Relaxed structures from a DFT study of a free-standing (001) film of 8 cation layers cut from polar orthorhombic (Pca21) Hf0.5Zr0.5O2; polar axis c, Hf and Zr in alternate planes, with 2 H2O taken up on each face per 26 Å² cell, faces named by its polarization as cut

They can include metastable forms, forms that only their symmetry keeps from distorting, and reference structures, such as a clean host or a free molecule. Many lattices were held, and may come from another functional. Learned potentials proposed many of the starting structures, and made any amorphous part.

A film (8 H, 8 Hf, 36 O and 8 Zr atoms), relaxed in r2SCAN+rVV10:
60
Lattice="5.0381 0 0 -0.0016 5.2489 0 0 0 36.5" pbc="T T F"
H 2.553 2.375 7.004
H 2.446 4.973 7.015
O 2.853 2.719 7.848
O 2.163 0.071 7.863
H 0.926 1.232 8.004
H 4.118 3.852 8.003
O 0.314 1.949 8.275
O 4.739 4.56 8.277
Zr 3.646 1.015 9.159
Hf 1.39 3.635 9.157
O 2.326 2.074 10.278
O 2.694 4.689 10.301
O 4.854 0.704 10.793
O 0.163 3.333 10.776
Zr 1.089 1.808 11.927
Hf 3.956 4.434 11.931
O 2.519 0.556 12.886
O 2.541 3.199 12.878
O 0.021 0.388 13.327
O 0.001 3.033 13.323
Zr 3.594 1.781 14.274
Hf 1.457 4.404 14.268
O 2.808 0.146 15.4
O 2.215 2.776 15.374
O 4.74 1.686 15.984
O 0.284 4.315 15.958
Hf 3.983 0.064 17.091
Zr 1.072 2.69 17.088
O 2.515 1.418 18.017
O 2.549 4.063 18.011
O 0.031 1.279 18.491
O 5.033 3.924 18.485
Hf 1.464 0.029 19.411
Zr 3.592 2.652 19.415
O 2.799 1.032 20.546
O 2.224 3.66 20.519
O 4.739 2.562 21.126
O 0.284 5.193 21.1
Hf 3.978 0.937 22.234
Zr 1.075 3.561 22.228
O 2.521 2.31 23.18
O 2.539 4.954 23.175
O 0.022 2.141 23.623
O -0.001 4.785 23.615
Hf 1.438 0.908 24.571
Zr 3.608 3.534 24.576
O 2.681 2.01 25.727
O 2.337 4.639 25.71
O 0.176 0.649 26.2
O 4.847 3.263 26.222
Hf 3.909 1.702 27.343
Zr 1.128 4.323 27.342
O 2.222 0.777 28.227
O 2.834 3.388 28.224
H 1.6 1.485 28.5
H 3.446 4.105 28.496
O 4.683 0.016 28.636
O 0.335 2.617 28.652
H 4.965 0.362 29.486
H 0.034 2.961 29.496

A film (8 H, 8 Hf, 36 O and 8 Zr atoms), relaxed in r2SCAN+rVV10:
60
Lattice="5.0381 0 0 -0.0016 5.2489 0 0 0 36.5" pbc="T T F"
H 2.53 5.01 6.993
H 0.116 4.889 7.434
O 2.163 0.002 7.846
H 3.668 3.269 7.834
O 2.909 2.649 7.921
H 1.026 1.274 7.997
O 4.758 4.543 8.241
O 0.354 1.923 8.286
Zr 3.642 1.019 9.171
Hf 1.454 3.577 9.162
O 2.32 2.036 10.328
O 2.73 4.667 10.288
O 4.837 0.728 10.819
O 0.179 3.353 10.773
Hf 3.963 4.438 11.939
Zr 1.077 1.815 11.956
O 2.514 0.557 12.895
O 2.539 3.206 12.891
O 0.018 0.397 13.349
O 5.031 3.046 13.337
Zr 3.587 1.786 14.285
Hf 1.456 4.411 14.281
O 2.807 0.15 15.411
O 2.204 2.777 15.384
O 4.727 1.699 16
O 0.285 4.328 15.975
Hf 3.978 0.07 17.105
Zr 1.066 2.696 17.101
O 2.508 1.424 18.03
O 2.544 4.068 18.023
O 0.025 1.283 18.504
O 5.027 3.928 18.499
Hf 1.458 0.033 19.424
Zr 3.586 2.656 19.428
O 2.219 3.663 20.532
O 2.792 1.035 20.559
O 4.733 2.561 21.138
O 0.278 5.192 21.113
Hf 3.971 0.935 22.246
Zr 1.07 3.559 22.24
O 2.514 2.307 23.192
O 2.533 4.952 23.188
O 0.016 2.137 23.636
O 5.03 4.78 23.626
Hf 1.431 0.903 24.583
Zr 3.601 3.53 24.588
O 2.674 2.004 25.739
O 2.328 4.633 25.722
O 0.167 0.642 26.211
O 4.84 3.256 26.234
Hf 3.901 1.695 27.355
Zr 1.118 4.317 27.355
O 2.213 0.771 28.238
O 2.825 3.382 28.236
H 1.593 1.479 28.513
H 3.436 4.099 28.509
O 4.675 0.01 28.65
O 0.325 2.611 28.666
H 4.96 0.36 29.496
H 0.02 2.959 29.507
